Relaxed structures from a DFT study of a Si dangling bond (backed by two Si and one Ge) near the interface of SiO2 on Si0.5Ge0.5(001) strained to Si

They can include metastable forms and reference structures, such as a clean host or a free molecule. Learned potentials proposed many of the starting structures, and made any amorphous part.

A reaction's end (Ge44H7O69Si89, net moment 1 μB), relaxed in r2SCAN:
209
Lattice="10.8886 0 0 0 10.8886 0 0.5626 0.159 30.5215" pbc="T T T"
O 2.865 8.151 0.132
O 8.382 2.653 0.254
Si 4.395 4.154 0.636
Si 1.694 7.078 0.59
Si 3.94 9.311 0.618
Si 1.335 1.242 0.714
Si 7.282 1.531 0.762
Si 9.447 3.769 0.847
Si 7.52 7.316 0.849
Si 9.138 9.089 0.758
Si 2.793 5.386 1.877
Ge 5.61 8.206 1.946
Ge 5.721 2.795 2.045
Si 8.319 5.463 2.039
Ge 0.144 8.222 1.967
Si 2.821 10.868 2.004
Si 8.27 10.809 2.121
Ge 0.106 2.619 2.181
Ge 4.198 6.75 3.317
Ge 4.223 1.381 3.362
Si 1.532 4.07 3.403
Ge 9.723 6.784 3.44
Si 1.495 9.545 3.432
Si 7.017 4.135 3.496
Si 6.876 9.536 3.484
Ge 9.617 1.25 3.561
Si 2.89 2.754 4.793
Ge 5.554 5.423 4.841
Si 2.876 8.168 4.75
Si 8.306 8.18 4.796
Si 8.324 2.744 4.87
Ge 0.182 5.385 4.865
Ge 0.146 10.798 4.931
Ge 5.535 10.89 4.873
Ge 1.549 1.373 6.228
Si 4.193 4.073 6.245
Ge 1.574 6.809 6.227
Ge 6.976 6.815 6.228
Si 4.157 9.504 6.223
Ge 6.964 1.38 6.261
Si 9.666 4.057 6.265
Si 9.611 9.473 6.275
Si 8.302 5.399 7.625
Ge 0.149 8.161 7.647
Ge 5.579 8.206 7.637
Si 2.84 10.845 7.631
Ge 0.163 2.734 7.672
Ge 5.586 2.764 7.665
Si 2.873 5.414 7.653
Si 8.293 10.853 7.652
Ge 4.18 1.349 9.021
Ge 9.649 6.758 9.037
Ge 9.637 1.34 9.071
Si 1.548 4.074 9.062
Si 6.985 4.088 9.065
Ge 4.209 6.802 9.066
Si 1.511 9.521 9.052
Si 6.95 9.539 9.06
Si 8.302 8.162 10.401
Si 2.889 2.738 10.453
Si 8.308 2.748 10.475
Ge 5.607 5.413 10.479
Ge 11.034 5.375 10.46
Si 2.856 8.203 10.455
Ge 11.027 10.836 10.483
Ge 5.553 10.885 10.453
Ge 1.541 6.774 11.848
Si 9.598 9.475 11.823
Ge 1.562 1.353 11.861
Ge 6.915 1.398 11.878
Si 4.223 4.066 11.873
Si 9.664 4.06 11.889
Ge 7.009 6.81 11.876
Si 4.17 9.566 11.861
Ge 10.961 8.111 13.214
Ge 5.587 8.241 13.204
Si 8.221 10.801 13.177
Ge 11.07 2.723 13.271
Si 2.91 5.408 13.258
Si 8.344 5.41 13.293
Si 2.867 10.883 13.327
Ge 5.564 2.79 13.378
Ge 9.604 1.243 14.508
Ge 4.269 6.846 14.627
Si 1.459 9.438 14.559
Si 1.593 4.073 14.658
Si 7.022 4.143 14.749
Si 6.916 9.537 14.675
Ge 4.175 1.391 14.827
Ge 9.646 6.773 14.765
Si 10.937 10.716 15.864
Si 8.376 2.654 15.973
Si 2.805 8.163 15.971
Ge 11.131 5.38 16.101
Ge 5.817 5.707 16.122
Si 8.27 8.235 16.08
Si 3.026 2.991 16.22
Ge 5.619 10.883 16.183
O 1.088 0.882 16.569
Si 10.085 3.599 17.253
Si 7.318 1.159 17.427
Si 4.236 4.596 17.36
Si 1.835 6.576 17.4
Si 3.979 9.598 17.363
Si 9.444 9.748 17.373
Si 0.812 1.992 17.718
O 2.305 2.646 17.712
Ge 6.948 7.183 17.769
O 3.073 5.629 17.914
O 8.416 10.923 17.919
H 3.063 10.55 18.053
O 5.019 3.962 18.639
H 9.664 3.985 18.611
O 6.814 1.998 18.735
O 1.124 7.207 18.723
O 10.005 8.956 18.699
Si 5.348 8.555 18.891
O 11.234 1.187 19.043
Si 6.333 3.4 19.386
O 7.557 4.472 19.404
Si 10.647 7.662 19.448
O 9.608 6.405 19.458
Si 8.023 6.025 19.635
O 5.95 9.851 19.729
O 4.773 7.528 20.044
Si 10.945 1.227 20.629
O 5.872 3.118 20.894
O 11.046 8.127 20.946
O 9.353 1.176 20.989
O 0.696 2.599 21.163
O 7.745 6.333 21.218
Si 5.654 10.417 21.224
O 4.665 0.801 21.282
O 0.717 10.767 21.257
O 3.281 2.983 21.519
Si 4.577 7.679 21.65
Si 4.737 2.353 21.745
O 7.053 10.903 21.844
O 1.605 4.971 21.901
Si 10.941 9.431 21.897
O 3.053 7.275 22.001
Si 8.61 0.26 22.115
Si 1.799 3.351 22.063
O 4.941 9.212 22.052
O 9.361 9.715 22.148
O 5.539 6.693 22.484
Si 7.034 6.118 22.664
Si 2.348 6.074 22.824
O 6.997 4.562 23.124
O 5.232 2.529 23.28
O 0.786 9.151 23.299
O 8.756 0.983 23.545
O 1.533 2.829 23.567
O 3.494 5.246 23.614
O 7.76 6.96 23.839
O 1.365 6.684 23.943
Si 6.223 3.518 24.102
H 1.982 3.243 24.312
Si 0.689 8.049 24.473
O 10.057 7.708 24.81
Si 8.105 1.236 24.994
O 7.248 2.606 24.95
O 5.357 4.375 25.169
Si 3.933 5.126 25.155
Si 8.588 7.228 25.2
O 7.157 10.858 25.396
O 2.758 4.214 25.816
O 4.05 6.58 25.836
O 1.402 8.613 25.79
O 9.335 1.435 26.027
O 8.665 5.846 26.06
O 7.947 8.431 26.077
O 5.425 8.852 26.192
Si 6.864 9.595 26.378
H 2.841 10.608 26.393
O 0.777 2.693 26.675
Si 4.561 7.674 26.917
Si 2.162 9.435 26.954
Si 10.168 2.24 27.149
Si 2.062 3.564 27.122
O 9.362 3.615 27.481
Si 8.98 5.199 27.513
O 3.272 8.403 27.579
O 3.163 2.622 27.834
O 5.329 4.179 27.925
O 6.918 10.201 27.888
O 5.464 6.861 28.004
O 1.672 4.764 28.12
O 1.089 9.94 28.06
O 10.236 6.021 28.16
O 5.417 1.475 28.258
O 10.366 1.191 28.379
O 7.647 5.366 28.415
H 8.645 8.202 28.425
Si 4.607 2.845 28.521
Si 6.05 5.474 28.613
H 8.115 7.805 28.757
Si 6.179 0.239 28.988
Si 0.608 5.529 29.06
Si 11.039 10.773 29.083
O 9.929 9.768 29.716
O 1.416 6.728 29.785
O 5.117 10.212 29.809
O 7.27 0.903 29.972
O 4.453 3.148 30.107
O 10.907 4.48 30.127
O 5.738 5.423 30.211
H 2.471 2.319 30.255
O 0.996 0.34 30.375

A reaction's end (Ge44H7O69Si89, net moment 1 μB), relaxed in r2SCAN:
209
Lattice="10.8886 0 0 0 10.8886 0 0.5626 0.159 30.5215" pbc="T T T"
O 2.864 8.148 0.137
O 8.381 2.649 0.259
Si 4.395 4.151 0.64
Si 1.693 7.074 0.594
Si 3.939 9.307 0.622
Si 1.334 1.239 0.72
Si 7.281 1.527 0.766
Si 9.138 9.086 0.763
Si 9.446 3.765 0.853
Si 7.52 7.313 0.856
Si 2.792 5.382 1.881
Si 8.319 5.459 2.044
Ge 0.144 8.219 1.972
Ge 5.609 8.203 1.951
Si 2.821 10.864 2.009
Ge 5.721 2.792 2.05
Si 8.269 10.805 2.126
Ge 0.105 2.615 2.187
Ge 4.197 6.746 3.321
Ge 4.223 1.378 3.367
Si 1.531 4.066 3.408
Ge 9.723 6.781 3.445
Si 1.495 9.542 3.437
Si 7.016 4.131 3.501
Si 6.875 9.532 3.49
Ge 9.615 1.246 3.566
Si 2.89 2.751 4.798
Ge 5.553 5.42 4.847
Si 2.875 8.164 4.755
Si 8.305 8.176 4.801
Si 8.323 2.741 4.875
Ge 0.181 5.381 4.87
Ge 0.146 10.794 4.936
Ge 5.535 10.886 4.879
Ge 1.548 1.369 6.233
Ge 1.574 6.805 6.232
Ge 6.975 6.811 6.233
Si 4.157 9.5 6.228
Ge 6.963 1.376 6.266
Si 4.192 4.069 6.25
Si 9.666 4.053 6.27
Si 9.611 9.47 6.28
Si 8.301 5.396 7.63
Ge 5.578 8.203 7.642
Si 2.839 10.841 7.636
Ge 0.162 2.73 7.677
Ge 5.585 2.76 7.67
Si 2.873 5.41 7.658
Ge 0.148 8.157 7.652
Si 8.292 10.849 7.657
Ge 4.18 1.346 9.026
Ge 9.649 6.754 9.042
Ge 9.636 1.337 9.076
Si 1.548 4.07 9.067
Si 6.985 4.085 9.071
Ge 4.208 6.798 9.071
Si 1.51 9.518 9.057
Si 6.949 9.535 9.065
Si 8.301 8.158 10.406
Si 2.888 2.734 10.458
Si 8.307 2.744 10.481
Ge 5.606 5.409 10.484
Ge 11.033 5.372 10.465
Si 2.856 8.199 10.46
Ge 11.026 10.833 10.489
Ge 5.553 10.881 10.458
Si 9.597 9.471 11.828
Ge 1.562 1.349 11.866
Ge 6.915 1.395 11.883
Si 4.223 4.063 11.878
Si 9.663 4.056 11.894
Ge 1.541 6.771 11.854
Ge 7.009 6.806 11.882
Si 4.17 9.562 11.866
Ge 10.96 8.107 13.219
Ge 5.587 8.238 13.21
Si 8.22 10.798 13.182
Ge 11.07 2.719 13.276
Si 2.91 5.405 13.263
Si 8.343 5.406 13.298
Si 2.866 10.88 13.333
Ge 5.564 2.786 13.383
Ge 9.603 1.239 14.513
Ge 4.268 6.842 14.632
Si 1.459 9.434 14.564
Si 1.592 4.069 14.664
Si 6.915 9.533 14.68
Ge 4.175 1.387 14.832
Si 7.022 4.14 14.754
Ge 9.645 6.769 14.771
Si 10.937 10.712 15.869
Si 8.376 2.65 15.979
Si 2.804 8.159 15.976
Ge 11.13 5.377 16.106
Ge 5.817 5.704 16.127
Si 8.27 8.231 16.085
Si 3.026 2.987 16.225
Ge 5.618 10.879 16.189
O 1.087 0.878 16.574
Si 10.085 3.595 17.258
Si 7.318 1.155 17.433
Si 4.236 4.592 17.365
Si 1.834 6.572 17.405
Si 3.978 9.594 17.369
Si 9.443 9.745 17.379
Si 0.812 1.988 17.723
O 2.305 2.643 17.717
Ge 6.948 7.179 17.774
O 3.073 5.625 17.92
O 8.416 10.919 17.925
H 3.062 10.545 18.059
O 5.019 3.958 18.644
H 9.663 3.982 18.616
O 6.814 1.994 18.741
O 1.124 7.203 18.728
O 10.005 8.952 18.705
Si 5.347 8.551 18.897
O 11.235 1.183 19.048
Si 6.333 3.397 19.392
O 7.557 4.469 19.41
O 9.608 6.402 19.465
Si 10.647 7.659 19.454
Si 8.022 6.022 19.641
O 5.95 9.847 19.734
O 4.774 7.524 20.051
Si 10.945 1.223 20.634
O 5.872 3.115 20.899
O 9.353 1.173 20.993
O 11.047 8.124 20.951
O 0.695 2.596 21.168
O 7.743 6.33 21.224
Si 5.654 10.414 21.229
O 4.664 0.798 21.288
O 0.717 10.764 21.263
O 3.28 2.98 21.523
Si 4.736 2.349 21.75
Si 4.577 7.676 21.657
O 7.053 10.9 21.848
O 1.604 4.968 21.905
Si 10.94 9.428 21.903
O 3.053 7.272 22.008
Si 8.61 0.257 22.119
Si 1.799 3.349 22.068
O 4.941 9.209 22.058
O 9.361 9.712 22.152
O 5.539 6.691 22.493
Si 7.035 6.115 22.67
Si 2.347 6.07 22.829
O 6.997 4.559 23.13
O 5.232 2.526 23.285
O 0.784 9.148 23.306
O 8.756 0.981 23.549
O 1.532 2.827 23.571
O 3.493 5.242 23.62
O 7.762 6.958 23.844
O 1.363 6.68 23.947
Si 6.223 3.515 24.107
H 1.982 3.24 24.317
Si 0.689 8.046 24.479
O 10.057 7.706 24.818
Si 8.105 1.231 24.998
O 7.247 2.601 24.955
O 5.357 4.373 25.174
Si 3.933 5.122 25.16
Si 8.588 7.224 25.207
O 7.158 10.851 25.398
O 2.759 4.209 25.822
O 4.049 6.577 25.84
O 1.404 8.609 25.795
O 9.334 1.43 26.032
O 8.665 5.841 26.065
O 7.947 8.426 26.087
O 5.425 8.848 26.195
Si 6.864 9.591 26.382
H 2.841 10.605 26.398
O 0.776 2.687 26.676
Si 4.561 7.67 26.921
Si 2.163 9.432 26.959
Si 2.06 3.559 27.127
Si 10.169 2.234 27.152
O 9.363 3.611 27.485
Si 8.979 5.193 27.518
O 3.273 8.4 27.584
O 3.159 2.617 27.841
O 5.323 4.175 27.93
O 6.918 10.199 27.891
O 5.463 6.856 28.007
O 1.668 4.76 28.123
O 1.091 9.937 28.066
O 10.233 6.016 28.168
O 5.414 1.47 28.262
O 10.367 1.188 28.383
O 7.644 5.356 28.418
H 8.6 8.189 28.398
Si 4.604 2.84 28.527
Si 6.048 5.468 28.616
H 8.13 7.796 28.816
Si 6.178 0.236 28.993
Si 0.606 5.526 29.065
Si 11.039 10.769 29.088
O 9.929 9.765 29.721
O 1.416 6.724 29.789
O 5.117 10.207 29.813
O 7.268 0.901 29.977
O 4.453 3.142 30.112
O 10.907 4.477 30.133
O 5.737 5.419 30.214
H 2.47 2.317 30.262
O 0.995 0.337 30.381

A reaction's end (Ge44H7O69Si89, net moment 1 μB), relaxed in r2SCAN under constraints:
209
Lattice="10.8886 0 0 0 10.8886 0 0.5626 0.159 30.5215" pbc="T T T"
O 2.865 8.155 0.141
O 8.379 2.658 0.259
Si 4.403 4.142 0.628
Si 1.693 7.078 0.591
Si 3.938 9.317 0.627
Si 1.331 1.253 0.717
Si 7.284 1.532 0.77
Si 9.444 3.776 0.847
Si 7.5 7.348 0.782
Si 9.142 9.109 0.773
Si 2.801 5.387 1.869
Si 8.313 5.491 2.007
Ge 0.145 8.226 1.972
Ge 5.617 8.229 1.955
Si 2.817 10.878 2.007
Ge 5.722 2.796 2.051
Si 8.275 10.82 2.139
Ge 0.099 2.627 2.187
Ge 4.202 6.758 3.312
Ge 4.221 1.386 3.366
Si 1.533 4.078 3.399
Ge 9.715 6.788 3.437
Si 1.494 9.552 3.434
Si 7.021 4.154 3.48
Si 6.874 9.55 3.499
Ge 9.618 1.262 3.575
Si 2.876 8.172 4.748
Si 2.889 2.762 4.794
Ge 5.555 5.43 4.837
Si 8.306 8.188 4.802
Si 8.319 2.763 4.867
Ge 0.174 5.392 4.858
Ge 0.148 10.804 4.937
Ge 5.53 10.897 4.883
Ge 1.55 1.38 6.231
Si 4.194 4.081 6.243
Ge 1.569 6.815 6.221
Ge 6.974 6.82 6.229
Si 4.154 9.507 6.226
Ge 6.962 1.393 6.259
Si 9.665 4.065 6.266
Si 9.612 9.481 6.28
Si 2.87 5.42 7.648
Si 8.3 5.406 7.627
Ge 0.149 8.166 7.649
Ge 5.577 8.21 7.639
Si 2.838 10.85 7.634
Ge 0.161 2.74 7.672
Ge 5.583 2.771 7.665
Si 8.29 10.863 7.651
Ge 4.18 1.354 9.022
Ge 9.649 6.763 9.039
Ge 9.635 1.346 9.072
Si 1.548 4.079 9.06
Si 6.984 4.094 9.066
Ge 4.205 6.806 9.065
Si 1.509 9.526 9.054
Si 6.949 9.546 9.059
Si 8.3 8.168 10.4
Si 2.887 2.743 10.452
Si 8.306 2.753 10.477
Ge 5.603 5.417 10.479
Ge 11.033 5.38 10.46
Si 2.855 8.207 10.456
Ge 11.024 10.841 10.484
Ge 5.552 10.889 10.454
Ge 1.54 6.778 11.849
Si 9.595 9.479 11.823
Ge 1.561 1.356 11.86
Ge 6.914 1.402 11.879
Si 4.221 4.069 11.873
Si 9.663 4.064 11.889
Ge 7.007 6.814 11.874
Si 4.169 9.57 11.861
Ge 10.958 8.114 13.214
Ge 5.586 8.244 13.205
Si 8.218 10.804 13.178
Ge 11.068 2.725 13.271
Si 2.909 5.411 13.258
Si 8.341 5.413 13.291
Si 2.865 10.886 13.327
Ge 5.562 2.792 13.378
Ge 9.602 1.245 14.508
Ge 4.268 6.847 14.627
Si 1.457 9.44 14.558
Si 1.591 4.074 14.658
Si 7.02 4.145 14.747
Si 6.914 9.538 14.676
Ge 4.173 1.392 14.828
Ge 9.643 6.776 14.765
Si 10.935 10.717 15.864
Si 8.373 2.655 15.973
Si 2.803 8.164 15.969
Ge 11.128 5.382 16.098
Ge 5.816 5.707 16.122
Si 8.268 8.235 16.081
Si 3.024 2.992 16.22
Ge 5.616 10.882 16.184
O 1.085 0.883 16.569
Si 10.082 3.601 17.251
Si 7.316 1.159 17.426
Si 4.235 4.596 17.36
Si 1.833 6.576 17.396
Si 3.976 9.596 17.364
Si 9.441 9.748 17.374
Si 0.808 1.994 17.717
O 2.302 2.648 17.712
Ge 6.946 7.181 17.771
O 3.071 5.63 17.912
O 8.414 10.923 17.919
H 3.06 10.547 18.055
O 5.017 3.963 18.64
H 9.662 3.987 18.609
O 6.81 1.997 18.734
O 1.121 7.207 18.718
O 10.002 8.955 18.7
Si 5.343 8.549 18.892
O 11.227 1.191 19.041
Si 6.329 3.398 19.388
O 7.554 4.47 19.407
Si 10.646 7.661 19.447
O 9.606 6.404 19.458
Si 8.022 6.022 19.637
O 5.944 9.845 19.73
O 4.768 7.521 20.045
Si 10.942 1.226 20.629
O 5.868 3.111 20.894
O 11.051 8.123 20.943
O 9.352 1.173 20.993
O 0.694 2.596 21.166
O 7.748 6.327 21.221
Si 5.653 10.407 21.228
O 0.719 10.765 21.249
O 4.664 0.792 21.291
O 3.279 2.975 21.524
Si 4.736 2.345 21.748
Si 4.577 7.668 21.653
O 7.055 10.891 21.842
O 1.603 4.967 21.901
Si 10.947 9.429 21.893
O 3.051 7.27 22.008
Si 8.61 0.251 22.115
Si 1.798 3.347 22.066
O 4.946 9.199 22.057
O 9.367 9.709 22.145
O 5.537 6.674 22.481
Si 7.035 6.107 22.665
Si 2.341 6.07 22.828
O 7.009 4.549 23.126
O 5.234 2.523 23.282
O 0.799 9.154 23.292
O 8.75 0.968 23.548
O 1.529 2.828 23.57
O 3.485 5.241 23.619
O 7.753 6.955 23.842
O 1.349 6.681 23.94
Si 6.23 3.507 24.104
H 1.984 3.237 24.314
Si 0.685 8.054 24.467
O 10.043 7.743 24.793
Si 8.109 1.218 25.002
O 7.243 2.585 24.957
O 5.366 4.378 25.163
Si 3.939 5.122 25.156
Si 8.593 7.218 25.197
O 7.179 10.831 25.421
O 2.775 4.203 25.823
O 4.053 6.579 25.831
O 1.399 8.609 25.787
O 9.349 1.425 26.02
O 8.714 5.822 26.028
O 7.93 8.382 26.111
O 5.42 8.854 26.212
Si 6.871 9.572 26.404
H 2.835 10.6 26.402
O 0.789 2.684 26.668
Si 4.555 7.668 26.922
Si 2.155 9.426 26.957
Si 10.181 2.231 27.141
Si 2.074 3.551 27.125
O 9.372 3.602 27.473
Si 8.994 5.184 27.492
O 3.261 8.39 27.581
O 3.168 2.6 27.837
O 5.323 4.166 27.917
O 6.934 10.17 27.917
O 5.449 6.848 28.008
O 1.685 4.751 28.124
O 1.081 9.926 28.064
O 10.243 6 28.161
O 5.434 1.461 28.251
H 8.886 8.111 28.346
O 10.376 1.191 28.376
O 7.641 5.354 28.359
Si 4.615 2.827 28.518
Si 6.052 5.46 28.598
Si 6.187 0.228 28.998
Si 0.618 5.517 29.061
Si 11.042 10.774 29.084
O 9.922 9.79 29.73
O 1.418 6.723 29.785
O 5.113 10.215 29.816
H 7.751 7.273 29.875
O 7.273 0.897 29.985
O 4.466 3.127 30.104
O 10.92 4.468 30.129
O 5.761 5.397 30.201
H 2.464 2.343 30.266
O 1.01 0.344 30.368

A reaction's end (Ge44H7O69Si89, net moment 1 μB), relaxed in r2SCAN:
209
Lattice="10.8886 0 0 0 10.8886 0 0.5626 0.159 30.5215" pbc="T T T"
O 2.865 8.151 0.132
O 8.382 2.654 0.254
Si 4.395 4.154 0.636
Si 1.694 7.078 0.59
Si 3.94 9.311 0.618
Si 1.335 1.242 0.715
Si 7.282 1.531 0.761
Si 9.447 3.769 0.847
Si 7.521 7.316 0.849
Si 9.139 9.09 0.758
Si 2.793 5.386 1.877
Ge 5.611 8.206 1.946
Ge 5.722 2.795 2.045
Si 8.32 5.463 2.039
Ge 0.145 8.223 1.967
Si 2.821 10.868 2.004
Si 8.27 10.809 2.12
Ge 0.106 2.619 2.181
Ge 4.199 6.75 3.317
Ge 4.224 1.381 3.361
Si 1.532 4.07 3.403
Ge 9.724 6.784 3.44
Si 1.496 9.546 3.432
Si 7.017 4.135 3.496
Si 6.876 9.536 3.484
Ge 9.617 1.25 3.561
Si 2.891 2.755 4.793
Ge 5.554 5.423 4.841
Si 2.876 8.168 4.75
Si 8.306 8.18 4.796
Si 8.324 2.744 4.87
Ge 0.182 5.385 4.865
Ge 0.147 10.798 4.931
Ge 5.536 10.89 4.873
Ge 1.55 1.373 6.228
Si 4.194 4.073 6.245
Ge 1.575 6.809 6.227
Ge 6.976 6.815 6.228
Si 4.158 9.504 6.223
Ge 6.965 1.38 6.261
Si 9.667 4.057 6.265
Si 9.612 9.473 6.275
Si 8.302 5.399 7.625
Ge 0.149 8.161 7.647
Ge 5.579 8.206 7.637
Si 2.84 10.845 7.631
Ge 0.163 2.734 7.672
Ge 5.586 2.764 7.665
Si 2.874 5.414 7.653
Si 8.293 10.853 7.652
Ge 4.181 1.349 9.021
Ge 9.65 6.758 9.037
Ge 9.637 1.34 9.071
Si 1.549 4.074 9.062
Si 6.986 4.088 9.066
Ge 4.209 6.802 9.066
Si 1.511 9.521 9.052
Si 6.95 9.539 9.06
Si 8.302 8.162 10.401
Si 2.889 2.738 10.453
Si 8.308 2.748 10.476
Ge 5.607 5.413 10.479
Ge 11.034 5.375 10.46
Si 2.857 8.203 10.455
Ge 11.027 10.836 10.483
Ge 5.554 10.885 10.453
Ge 1.542 6.774 11.848
Si 9.598 9.475 11.823
Ge 1.563 1.353 11.861
Ge 6.916 1.398 11.878
Si 4.224 4.066 11.873
Si 9.664 4.06 11.889
Ge 7.01 6.809 11.877
Si 4.171 9.566 11.861
Ge 10.961 8.11 13.214
Ge 5.588 8.241 13.205
Si 8.221 10.801 13.177
Ge 11.07 2.723 13.271
Si 2.911 5.408 13.258
Si 8.344 5.41 13.293
Si 2.867 10.883 13.327
Ge 5.565 2.79 13.378
Ge 9.604 1.243 14.508
Ge 4.269 6.846 14.627
Si 1.46 9.437 14.559
Si 1.593 4.072 14.659
Si 7.022 4.143 14.749
Si 6.916 9.537 14.675
Ge 4.175 1.391 14.827
Ge 9.646 6.773 14.765
Si 10.938 10.716 15.864
Si 8.377 2.654 15.973
Si 2.805 8.163 15.971
Ge 11.131 5.38 16.101
Ge 5.818 5.707 16.122
Si 8.271 8.234 16.08
Si 3.026 2.991 16.22
Ge 5.619 10.882 16.183
O 1.088 0.881 16.569
Si 10.086 3.598 17.253
Si 7.319 1.159 17.427
Si 4.237 4.596 17.36
Si 1.835 6.576 17.4
Si 3.979 9.597 17.364
Si 9.444 9.748 17.373
Si 0.813 1.992 17.718
O 2.306 2.646 17.712
Ge 6.948 7.183 17.769
O 3.073 5.629 17.915
O 8.416 10.922 17.92
H 3.063 10.549 18.053
O 5.02 3.961 18.639
H 9.664 3.985 18.611
O 6.815 1.998 18.735
O 1.124 7.206 18.723
O 10.005 8.955 18.699
Si 5.348 8.555 18.891
O 11.235 1.186 19.043
Si 6.333 3.4 19.387
O 7.558 4.472 19.405
Si 10.647 7.662 19.449
O 9.608 6.405 19.459
Si 8.023 6.025 19.636
O 5.95 9.851 19.729
O 4.773 7.527 20.044
Si 10.945 1.226 20.629
O 5.872 3.118 20.894
O 11.047 8.126 20.946
O 9.353 1.175 20.988
O 0.696 2.598 21.163
O 7.745 6.333 21.219
Si 5.654 10.417 21.224
O 4.665 0.801 21.283
O 0.717 10.766 21.258
O 3.281 2.983 21.519
Si 4.737 2.352 21.745
Si 4.577 7.679 21.65
O 7.054 10.903 21.844
O 1.605 4.971 21.901
Si 10.941 9.43 21.898
O 3.052 7.275 22.001
Si 8.61 0.26 22.115
Si 1.799 3.351 22.063
O 4.941 9.212 22.052
O 9.362 9.715 22.148
O 5.539 6.693 22.485
Si 7.034 6.118 22.664
Si 2.348 6.073 22.824
O 6.997 4.562 23.124
O 5.232 2.529 23.28
O 0.786 9.151 23.3
O 8.757 0.984 23.545
O 1.533 2.829 23.567
O 3.495 5.246 23.614
O 7.759 6.961 23.84
O 1.366 6.684 23.943
Si 6.224 3.518 24.102
H 1.982 3.242 24.312
Si 0.689 8.049 24.474
O 10.057 7.707 24.809
Si 8.105 1.236 24.994
O 7.248 2.606 24.95
O 5.358 4.376 25.169
Si 3.933 5.125 25.155
Si 8.588 7.229 25.2
O 7.157 10.857 25.395
O 2.759 4.213 25.816
O 4.05 6.58 25.836
O 1.401 8.613 25.791
O 9.335 1.435 26.027
O 8.665 5.846 26.061
O 7.948 8.432 26.078
O 5.426 8.851 26.191
Si 6.865 9.595 26.377
H 2.841 10.608 26.392
O 0.776 2.692 26.674
Si 4.561 7.674 26.916
Si 2.163 9.436 26.954
Si 10.168 2.239 27.149
Si 2.061 3.564 27.122
O 9.362 3.615 27.481
Si 8.98 5.199 27.513
O 3.273 8.404 27.578
O 3.161 2.623 27.835
O 5.326 4.179 27.925
O 6.918 10.202 27.887
O 5.463 6.861 28.003
O 1.67 4.766 28.117
O 1.09 9.941 28.061
O 10.234 6.021 28.162
O 5.415 1.475 28.258
O 10.366 1.191 28.379
O 7.645 5.364 28.414
H 8.634 8.211 28.435
Si 4.606 2.845 28.522
Si 6.049 5.473 28.612
H 8.108 7.799 28.755
Si 6.179 0.24 28.988
Si 0.608 5.53 29.06
Si 11.039 10.773 29.083
O 9.929 9.767 29.715
O 1.416 6.728 29.785
O 5.117 10.212 29.809
O 7.27 0.904 29.971
O 4.453 3.147 30.107
O 10.908 4.48 30.127
O 5.738 5.423 30.21
H 2.47 2.319 30.255
O 0.995 0.341 30.376
